Relaxed surfaces of BaLa2Hf6N9 (C2/m)

Miller indices refer to the conventional cell with roughly a = 17.2 Å, b = 3.3 Å, c = 10.4 Å, beta = 123.3°. A slab's termination, or an adsorbate's site, needn't be the most stable one. Unless it was free, the lattice is the bulk crystal's, which may come from another functional.

A (100) slab with BaHf2N3 beyond the crystal's formula (Ba3Hf14La4N21), relaxed in r2SCAN:
42
Lattice="3.2884 0 0 0 10.4407 0 0 0 30.6898" pbc="T T F"
Ba 1.644 5.873 7.811
N 0 3.562 8.047
N 0 0.567 8.343
Hf 1.644 2.258 8.303
N 0 8.065 8.422
Hf 1.644 9.453 8.493
N 1.644 2.18 10.378
Hf 0 0.735 10.621
La 0 4.292 10.568
Hf 0 7.73 10.607
N 1.644 9.476 10.579
N 1.644 6.34 10.735
N 0 0.504 12.733
N 0 7.852 12.931
Hf 1.644 9.511 12.897
La 1.644 2.7 12.975
Hf 1.644 6.184 12.976
N 0 4.771 13.222
N 1.644 9.321 15.067
Ba 0 1.097 15.345
N 1.644 6.317 15.345
Hf 0 7.955 15.285
Hf 0 4.68 15.405
N 1.644 3.314 15.623
N 0 7.864 17.468
Hf 1.644 6.451 17.714
La 1.644 9.935 17.715
Hf 1.644 3.123 17.793
N 0 4.783 17.759
N 0 1.69 17.956
N 1.644 6.295 19.955
Hf 0 1.459 20.069
N 1.644 3.159 20.11
Hf 0 4.905 20.083
La 0 8.342 20.122
N 1.644 0.014 20.312
Hf 1.644 3.182 22.197
N 0 1.628 22.347
N 0 4.57 22.268
Hf 1.644 10.377 22.387
N 0 9.073 22.643
Ba 1.644 6.762 22.879

A (100) slab with Ba2 beyond the crystal's formula (Ba6Hf24La8N36), relaxed in r2SCAN:
74
Lattice="3.2884 0 0 0 20.8813 0 0 0 30.6898" pbc="T T F"
Ba 1.644 5.69 7.521
Ba 1.644 16.653 7.639
N 0 3.625 8.013
Hf 1.644 2.268 8.32
N 0 0.627 8.351
N 0 18.552 8.414
Hf 1.644 19.98 8.511
N 1.644 2.23 10.386
N 1.644 12.445 10.445
La 0 4.396 10.527
La 0 14.551 10.486
Hf 0 0.78 10.634
Hf 0 11.095 10.646
Hf 0 18.15 10.58
N 1.644 19.94 10.592
Hf 0 7.828 10.725
N 1.644 9.391 10.689
N 1.644 16.784 10.708
N 1.644 6.391 10.798
N 0 0.511 12.737
N 0 10.966 12.696
N 0 7.867 12.922
Hf 1.644 16.601 12.913
N 0 18.279 12.909
Hf 1.644 19.954 12.886
La 1.644 2.724 12.969
Hf 1.644 6.191 12.99
Hf 1.644 9.524 12.952
La 1.644 13.143 12.964
N 0 4.774 13.202
N 0 15.217 13.187
N 1.644 19.738 15.049
N 1.644 9.326 15.092
Ba 0 1.07 15.341
N 1.644 6.317 15.345
Hf 0 7.946 15.306
Ba 0 11.565 15.349
N 1.644 16.758 15.345
Hf 0 18.384 15.291
Hf 0 4.689 15.384
Hf 0 15.132 15.399
N 1.644 3.308 15.597
N 1.644 13.778 15.641
N 0 7.861 17.487
N 0 18.3 17.502
Hf 1.644 3.11 17.738
Hf 1.644 6.444 17.7
La 1.644 9.91 17.721
La 1.644 20.373 17.725
N 0 4.768 17.768
Hf 1.644 13.562 17.804
N 0 15.237 17.781
Hf 1.644 16.916 17.777
N 0 1.669 17.994
N 0 12.123 17.953
N 1.644 6.244 19.892
Hf 0 1.54 20.044
N 1.644 3.244 20.001
Hf 0 4.807 19.965
N 1.644 16.732 19.982
Hf 0 11.855 20.056
N 1.644 13.576 20.098
Hf 0 15.366 20.11
N 1.644 0.19 20.244
La 0 8.238 20.163
La 0 18.965 20.204
N 1.644 10.405 20.304
Hf 1.644 13.536 22.179
N 0 12.008 22.338
N 0 14.964 22.276
Hf 1.644 10.367 22.37
N 0 9.01 22.677
Ba 1.644 16.863 23.051
Ba 1.644 6.944 23.169

A (100) slab with Ba2Hf4N4 beyond the crystal's formula (Ba6Hf28La8N40), relaxed in r2SCAN:
82
Lattice="3.2884 0 0 0 20.8813 0 0 0 30.6898" pbc="T T F"
Ba 1.644 5.909 7.805
Ba 1.644 16.502 7.772
N 0 3.593 8.062
N 0 0.604 8.347
Hf 1.644 2.288 8.313
N 0 11.034 8.322
Hf 1.644 12.517 8.35
N 0 8.038 8.433
N 0 18.545 8.411
Hf 1.644 9.448 8.518
Hf 1.644 19.946 8.502
N 1.644 2.198 10.386
N 1.644 12.604 10.396
La 0 14.759 10.531
Hf 0 0.756 10.634
La 0 4.297 10.585
Hf 0 7.73 10.616
N 1.644 9.455 10.611
Hf 0 11.158 10.631
Hf 0 18.195 10.601
N 1.644 19.94 10.584
N 1.644 6.343 10.748
N 1.644 16.804 10.713
N 0 0.504 12.739
N 0 10.95 12.757
N 0 7.846 12.942
Hf 1.644 9.515 12.897
La 1.644 13.122 12.943
Hf 1.644 16.624 12.942
N 0 18.291 12.934
Hf 1.644 19.949 12.902
La 1.644 2.703 12.983
Hf 1.644 6.183 12.987
N 0 4.772 13.226
N 0 15.199 13.199
N 1.644 9.322 15.069
N 1.644 19.754 15.072
Ba 0 1.093 15.341
N 1.644 6.317 15.345
Hf 0 7.957 15.284
Ba 0 11.542 15.349
N 1.644 16.758 15.345
Hf 0 18.387 15.291
Hf 0 4.678 15.406
Hf 0 15.13 15.398
N 1.644 3.313 15.621
N 1.644 13.762 15.617
N 0 7.862 17.463
N 0 18.317 17.491
N 0 4.789 17.748
Hf 1.644 6.452 17.703
La 1.644 9.932 17.707
Hf 1.644 16.892 17.748
La 1.644 20.394 17.747
Hf 1.644 3.12 17.792
Hf 1.644 13.567 17.788
N 0 15.225 17.756
N 0 1.685 17.933
N 0 12.131 17.951
N 1.644 6.292 19.942
N 1.644 16.712 19.977
Hf 0 1.477 20.058
N 1.644 3.18 20.079
Hf 0 4.905 20.073
La 0 8.338 20.104
Hf 0 11.879 20.056
N 1.644 13.576 20.105
Hf 0 15.321 20.089
La 0 18.757 20.158
N 1.644 0.031 20.293
N 1.644 10.437 20.304
Hf 1.644 3.187 22.172
Hf 1.644 13.57 22.188
Hf 1.644 0.118 22.34
N 0 4.597 22.257
N 0 12.031 22.343
N 0 14.972 22.279
N 0 1.601 22.367
Hf 1.644 10.347 22.377
N 0 9.042 22.628
Ba 1.644 6.725 22.885
Ba 1.644 17.014 22.918
